Relaxed crystal structures

SiP2 (Pnma), relaxed in HSE06:
{"group": "Pnma", "cell": {"a": 12.201, "b": 3.436, "c": 5.919}, "sites": [["Si", "4c", 0.2025, 0.25, 0.0031], ["P", "4c", 0.1945, 0.25, 0.3887], ["P", "4c", 0.0247, 0.25, 0.8841]]}

Si3P4 (C2/m), relaxed in HSE06:
{"group": "C2/m", "cell": {"a": 17.35, "b": 3.492, "c": 10.585, "beta": 106.72}, "sites": [["Si", "4i", 0.6267, 0, 0.301], ["Si", "4i", 0.0666, 0, 0.9972], ["Si", "4i", 0.5085, 0, 0.6961], ["P", "4i", 0.162, 0, 0.1945], ["P", "4i", 0.6039, 0, 0.8936], ["P", "4i", 0.0493, 0, 0.5947], ["P", "4i", 0.7104, 0, 0.5151]]}

SiP (P-3m1), relaxed in HSE06:
{"group": "P-3m1", "cell": {"a": 3.525, "c": 8.628}, "sites": [["Si", "2c", 0, 0, 0.1353], ["P", "2d", "1/3", "2/3", 0.2498]]}

Si7P8 (C2/m), relaxed in HSE06:
{"group": "C2/m", "cell": {"a": 17.497, "b": 3.507, "c": 22.542, "beta": 97.39}, "sites": [["Si", "4i", 0.647, 0, 0.41], ["Si", "4i", 0.118, 0, 0.272], ["Si", "4i", 0.5921, 0, 0.1356], ["Si", "4i", 0.0665, 0, 0.9989], ["Si", "4i", 0.5409, 0, 0.8623], ["Si", "4i", 0.0148, 0, 0.7257], ["Si", "4i", 0.4875, 0, 0.5888], ["P", "4i", 0.1922, 0, 0.3618], ["P", "4i", 0.666, 0, 0.2257], ["P", "4i", 0.14, 0, 0.0891], ["P", "4i", 0.6145, 0, 0.9525], ["P", "4i", 0.0889, 0, 0.8158], ["P", "4i", 0.5619, 0, 0.6788], ["P", "4i", 0.0387, 0, 0.5434], ["P", "4i", 0.7093, 0, 0.5069]]}

Si7P8 (C2/m), relaxed in HSEsol:
{"group": "C2/m", "cell": {"a": 16.65, "b": 3.492, "c": 22.323, "beta": 96.88}, "sites": [["Si", "4i", 0.6431, 0, 0.4112], ["Si", "4i", 0.1146, 0, 0.2734], ["Si", "4i", 0.5917, 0, 0.1365], ["Si", "4i", 0.0698, 0, 0.9996], ["Si", "4i", 0.5478, 0, 0.8625], ["Si", "4i", 0.0248, 0, 0.7254], ["Si", "4i", 0.4977, 0, 0.5889], ["P", "4i", 0.1917, 0, 0.3631], ["P", "4i", 0.6664, 0, 0.2274], ["P", "4i", 0.144, 0, 0.0908], ["P", "4i", 0.6221, 0, 0.9538], ["P", "4i", 0.0999, 0, 0.8165], ["P", "4i", 0.5758, 0, 0.6786], ["P", "4i", 0.0469, 0, 0.5399], ["P", "4i", 0.7078, 0, 0.5082]]}

Ge5P6 (C2/m), relaxed in HSE06:
{"group": "C2/m", "cell": {"a": 17.613, "b": 3.599, "c": 16.905, "beta": 99.56}, "sites": [["Ge", "4i", 0.141, 0, 0.3769], ["Ge", "4i", 0.6031, 0, 0.1871], ["Ge", "4i", 0.0692, 0, 0.9983], ["Ge", "4i", 0.5353, 0, 0.8095], ["Ge", "4i", 0.999, 0, 0.6214], ["P", "4i", 0.6864, 0, 0.3101], ["P", "4i", 0.1508, 0, 0.1225], ["P", "4i", 0.6171, 0, 0.9337], ["P", "4i", 0.0826, 0, 0.7444], ["P", "4i", 0.5454, 0, 0.5541], ["P", "4i", 0.2108, 0, 0.5103]]}

SiP (C2/m), relaxed in HSE06:
{"group": "C2/m", "cell": {"a": 51.625, "b": 3.532, "c": 9.097, "beta": 101.49}, "sites": [["Si", "4i", 0.7787, 0, 0.3045], ["Si", "4i", 0.3358, 0, 0.254], ["Si", "4i", 0.8929, 0, 0.2113], ["Si", "4i", 0.45, 0, 0.1702], ["Si", "4i", 0.0073, 0, 0.13], ["Si", "4i", 0.5646, 0, 0.0897], ["Si", "4i", 0.1219, 0, 0.0485], ["Si", "4i", 0.6791, 0, 0.0053], ["Si", "4i", 0.2362, 0, 0.9576], ["P", "4i", 0.3044, 0, 0.3954], ["P", "4i", 0.861, 0, 0.3493], ["P", "4i", 0.418, 0, 0.3074], ["P", "4i", 0.9752, 0, 0.2666], ["P", "4i", 0.5325, 0, 0.2264], ["P", "4i", 0.0898, 0, 0.1859], ["P", "4i", 0.6472, 0, 0.144], ["P", "4i", 0.2046, 0, 0.0977], ["P", "4i", 0.7428, 0, 0.4207]]}

Si3P2 (C2/m), relaxed in HSE06:
{"group": "C2/m", "cell": {"a": 14.354, "b": 3.578, "c": 9.943, "beta": 117.01}, "sites": [["Si", "4i", 0.0528, 0, 0.1314], ["Si", "4i", 0.6979, 0, 0.4388], ["Si", "4i", 0.5238, 0, 0.4011], ["P", "4i", 0.9476, 0, 0.2481], ["P", "4i", 0.6632, 0, 0.1927]]}

Si7P8 (C2/m), relaxed in HSE06:
{"group": "C2/m", "cell": {"a": 17.553, "b": 3.502, "c": 23.675, "beta": 97.96}, "sites": [["Si", "4i", 0.0085, 0, 0.9517], ["Si", "4i", 0.5463, 0, 0.8417], ["Si", "4i", 0.4145, 0, 0.843], ["Si", "4i", 0.0177, 0, 0.7165], ["Si", "4i", 0.884, 0, 0.7181], ["Si", "4i", 0.4885, 0, 0.5843], ["Si", "4i", 0.3547, 0, 0.5852], ["P", "4i", 0.8891, 0, 0.898], ["P", "4i", 0.5858, 0, 0.9367], ["P", "4i", 0.0979, 0, 0.8005], ["P", "4i", 0.3331, 0, 0.7606], ["P", "4i", 0.5622, 0, 0.6706], ["P", "4i", 0.8112, 0, 0.6316], ["P", "4i", 0.0393, 0, 0.5413], ["P", "4i", 0.2903, 0, 0.4931]]}

Si7P8 (C2/m), relaxed in HSE06:
{"group": "C2/m", "cell": {"a": 18.585, "b": 3.501, "c": 24.875, "beta": 101.36}, "sites": [["Si", "4i", 0.0646, 0, 0.0022], ["Si", "4i", 0.5342, 0, 0.8803], ["Si", "4i", 0.4088, 0, 0.8761], ["Si", "4i", 0.9443, 0, 0.7731], ["Si", "4i", 0.9589, 0, 0.6814], ["Si", "4i", 0.4899, 0, 0.5772], ["Si", "4i", 0.3632, 0, 0.5745], ["P", "4i", 0.6111, 0, 0.9624], ["P", "4i", 0.8605, 0, 0.9137], ["P", "4i", 0.0584, 0, 0.829], ["P", "4i", 0.3705, 0, 0.7842], ["P", "4i", 0.5316, 0, 0.6688], ["P", "4i", 0.8437, 0, 0.6276], ["P", "4i", 0.0401, 0, 0.5401], ["P", "4i", 0.2856, 0, 0.4904]]}

Si7P8 (P21/m), relaxed in HSE06:
{"group": "P2_1/m", "cell": {"a": 8.134, "b": 3.501, "c": 27.078, "beta": 104.92}, "sites": [["Si", "2e", 0.8311, 0.25, 0.0362], ["Si", "2e", 0.1279, 0.25, 0.0649], ["Si", "2e", 0.9448, 0.75, 0.1423], ["Si", "2e", 0.997, 0.75, 0.2319], ["Si", "2e", 0.0844, 0.25, 0.3358], ["Si", "2e", 0.797, 0.25, 0.3026], ["Si", "2e", 0.8837, 0.75, 0.4064], ["P", "2e", 0.7017, 0.75, 0.9891], ["P", "2e", 0.1966, 0.75, 0.1193], ["P", "2e", 0.769, 0.25, 0.1127], ["P", "2e", 0.1726, 0.25, 0.2634], ["P", "2e", 0.7308, 0.75, 0.2485], ["P", "2e", 0.7081, 0.25, 0.375], ["P", "2e", 0.1498, 0.75, 0.3901], ["P", "2e", 0.9057, 0.75, 0.4917]]}

Si7P8 (C2/m), relaxed in HSE06:
{"group": "C2/m", "cell": {"a": 29.59, "b": 3.5, "c": 37.518, "beta": 105.96}, "sites": [["Si", "4i", 0.2324, 0, 0.8087], ["Si", "4i", 0.7876, 0, 0.8825], ["Si", "4i", 0.8329, 0, 0.8404], ["Si", "4i", 0.3728, 0, 0.9393], ["Si", "4i", 0.4182, 0, 0.8971], ["Si", "4i", 0.9731, 0, 0.9704], ["Si", "4i", 0.6892, 0, 0.724], ["Si", "4i", 0.2374, 0, 0.6725], ["Si", "4i", 0.2787, 0, 0.6273], ["Si", "4i", 0.8142, 0, 0.5658], ["Si", "4i", 0.8738, 0, 0.6217], ["Si", "4i", 0.3864, 0, 0.5294], ["Si", "4i", 0.4459, 0, 0.5854], ["Si", "4i", 0.981, 0, 0.5237], ["P", "4i", 0.3069, 0, 0.802], ["P", "4i", 0.7157, 0, 0.8415], ["P", "4i", 0.2934, 0, 0.9217], ["P", "4i", 0.9122, 0, 0.858], ["P", "4i", 0.4903, 0, 0.9379], ["P", "4i", 0.8988, 0, -0.0223], ["P", "4i", 0.1729, 0, 0.756], ["P", "4i", 0.7596, 0, 0.7115], ["P", "4i", 0.6321, 0, 0.6697], ["P", "4i", 0.158, 0, 0.6424], ["P", "4i", 0.3581, 0, 0.6547], ["P", "4i", 0.7514, 0, 0.5888], ["P", "4i", 0.3092, 0, 0.5268], ["P", "4i", 0.951, 0, 0.6244], ["P", "4i", 0.5086, 0, 0.5621], ["P", "4i", 0.9017, 0, 0.4964]]}
